Relaxed structures: R-3m Ca2AsI(0001) on P63/mmc Na3As(0001)

4 cells of Ca2AsI(0001) on 3 of Na3As(0001), with [11-20] along [1-100]; the film is strained by −0.7% and −0.7% in the plane and +0.7% along its normal. The learned potential PET-MAD placed the film on the substrate, for up to three pairs of terminations. DFT then relaxed up to 6 Å on each side of the interface, with the rest of the substrate held and the rest of the film rigid, and the same atoms of each slab alone.

The interface (27 As, 24 Ca, 12 I and 45 Na atoms), relaxed in r2SCAN+rVV10:
108
Lattice="0 8.6788 0 -7.5161 -4.3394 0 0 0 60.48" pbc="T T F"
Na -7.514 -1.445 7.577
Na -2.503 -1.445 7.577
Na -5.009 2.894 7.577
As -2.505 1.444 9.006
As -5.01 5.784 9.006
As 0 5.784 9.006
Na -5.009 -0.002 9.087
Na -7.515 4.338 9.087
Na -2.504 4.338 9.087
Na -5.016 2.888 10.574
Na -0.006 2.888 10.574
Na -2.511 7.228 10.574
Na -5.023 -2.895 11.991
Na -2.518 1.445 11.991
Na -0.012 5.784 11.991
As -2.505 -1.446 13.51
Na -5.011 0 13.51
Na 0 0 13.51
As -5.011 2.893 13.51
As 0 2.893 13.51
Na -2.505 4.339 13.51
Na -5.011 -2.893 15.02
Na -2.505 1.447 15.02
Na 0 5.786 15.02
Na -2.505 -1.446 16.465
Na -5.011 2.893 16.465
Na 0 2.893 16.465
As -5.011 -2.893 17.975
Na -5.011 0 17.975
Na 0 0 17.975
As -2.505 1.447 17.975
Na -2.505 4.339 17.975
As 0 5.786 17.975
Na -2.505 -1.446 19.485
Na -5.011 2.893 19.485
Na 0 2.893 19.485
Na -5.011 -2.893 20.929
Na -2.505 1.447 20.929
Na 0 5.786 20.929
As -2.505 -1.446 22.439
Na -5.011 0 22.439
Na 0 0 22.439
As -5.011 2.893 22.439
As 0 2.893 22.439
Na -2.505 4.339 22.439
Na -5.077 -2.813 23.913
Na -2.52 1.37 23.951
Na -7.432 1.47 23.971
Na -0.228 2.848 25.45
Na -2.391 7.005 25.415
Na -4.862 3.171 25.457
Na -5.005 0.033 26.178
As -4.983 -2.795 26.822
As -2.527 1.441 26.927
As 0 5.757 26.999
Na -7.469 4.348 27.142
Na -2.536 4.322 27.411
Na -2.879 -1.178 28.313
Na -6.957 -1.213 28.372
Na -5.033 2.202 28.449
I -4.667 -0.175 30.911
I -4.577 4.209 30.924
Ca -3.355 2.03 32.956
Ca -3.355 6.348 32.981
Ca -6.895 -0.147 33.141
Ca -6.867 4.184 33.106
As -1.967 -0.148 34.366
As -1.974 4.189 34.402
As -5.739 -2.321 34.593
As -5.735 2.019 34.592
Ca -0.768 2.015 35.907
Ca -0.766 6.367 35.908
Ca -4.428 -0.149 35.963
Ca -4.438 4.189 35.974
I -6.982 -0.151 38.196
I -3.224 2.019 38.196
I -6.982 4.188 38.196
I -3.224 6.358 38.196
Ca -5.73 -2.321 40.47
Ca -1.972 -0.151 40.47
Ca -5.73 2.019 40.47
Ca -1.972 4.188 40.47
As -4.477 -0.151 41.923
As -0.719 2.019 41.923
As -4.477 4.188 41.923
As -0.719 6.358 41.923
Ca -6.982 -0.151 43.376
Ca -3.224 2.019 43.376
Ca -6.982 4.188 43.376
Ca -3.224 6.358 43.376
I -5.73 -2.321 45.65
I -1.972 -0.151 45.65
I -5.73 2.019 45.65
I -1.972 4.188 45.65
Ca -4.535 -0.155 47.868
Ca -0.656 2.016 47.945
Ca -4.535 4.185 47.868
Ca -0.656 6.355 47.945
As -3.223 2.013 49.234
As -3.223 6.353 49.234
As -6.982 -0.154 49.478
As -6.982 4.186 49.478
Ca -2.101 -0.158 50.727
Ca -2.101 4.182 50.727
Ca -5.568 -2.323 50.913
Ca -5.568 2.016 50.913
I -4.33 -0.151 52.939
I -4.33 4.188 52.939

The strained slab of R-3m Ca2AsI(0001) alone (12 As, 24 Ca and 12 I atoms), relaxed in r2SCAN+rVV10:
48
Lattice="0 8.6788 0 -7.5161 -4.3394 0 0 0 35.84" pbc="T T F"
I -4.62 -0.155 6.907
I -4.62 4.186 6.907
Ca -3.375 2.015 8.941
Ca -3.375 6.354 8.941
Ca -6.831 -0.157 9.137
Ca -6.831 4.183 9.137
As -1.952 -0.154 10.354
As -1.952 4.186 10.354
As -5.717 -2.325 10.617
As -5.717 2.014 10.618
Ca -0.763 2.017 11.888
Ca -0.763 6.356 11.888
Ca -4.4 -0.154 11.968
Ca -4.4 4.186 11.968
I -6.963 -0.154 14.194
I -3.205 2.015 14.194
I -6.963 4.185 14.194
I -3.205 6.355 14.194
Ca -5.71 -2.324 16.468
Ca -1.952 -0.154 16.468
Ca -5.71 2.015 16.468
Ca -1.952 4.185 16.468
As -4.458 -0.154 17.921
As -0.7 2.015 17.921
As -4.458 4.185 17.921
As -0.7 6.355 17.921
Ca -6.963 -0.154 19.374
Ca -3.205 2.015 19.374
Ca -6.963 4.185 19.374
Ca -3.205 6.355 19.374
I -5.71 -2.324 21.648
I -1.952 -0.154 21.648
I -5.71 2.015 21.648
I -1.952 4.185 21.648
Ca -4.516 -0.158 23.867
Ca -0.636 2.013 23.943
Ca -4.516 4.182 23.867
Ca -0.636 6.352 23.943
As -3.204 2.01 25.233
As -3.204 6.35 25.233
As -6.962 -0.157 25.476
As -6.962 4.182 25.476
Ca -2.082 -0.161 26.725
Ca -2.082 4.179 26.725
Ca -5.548 -2.326 26.912
Ca -5.548 2.013 26.912
I -4.311 -0.154 28.937
I -4.311 4.185 28.937
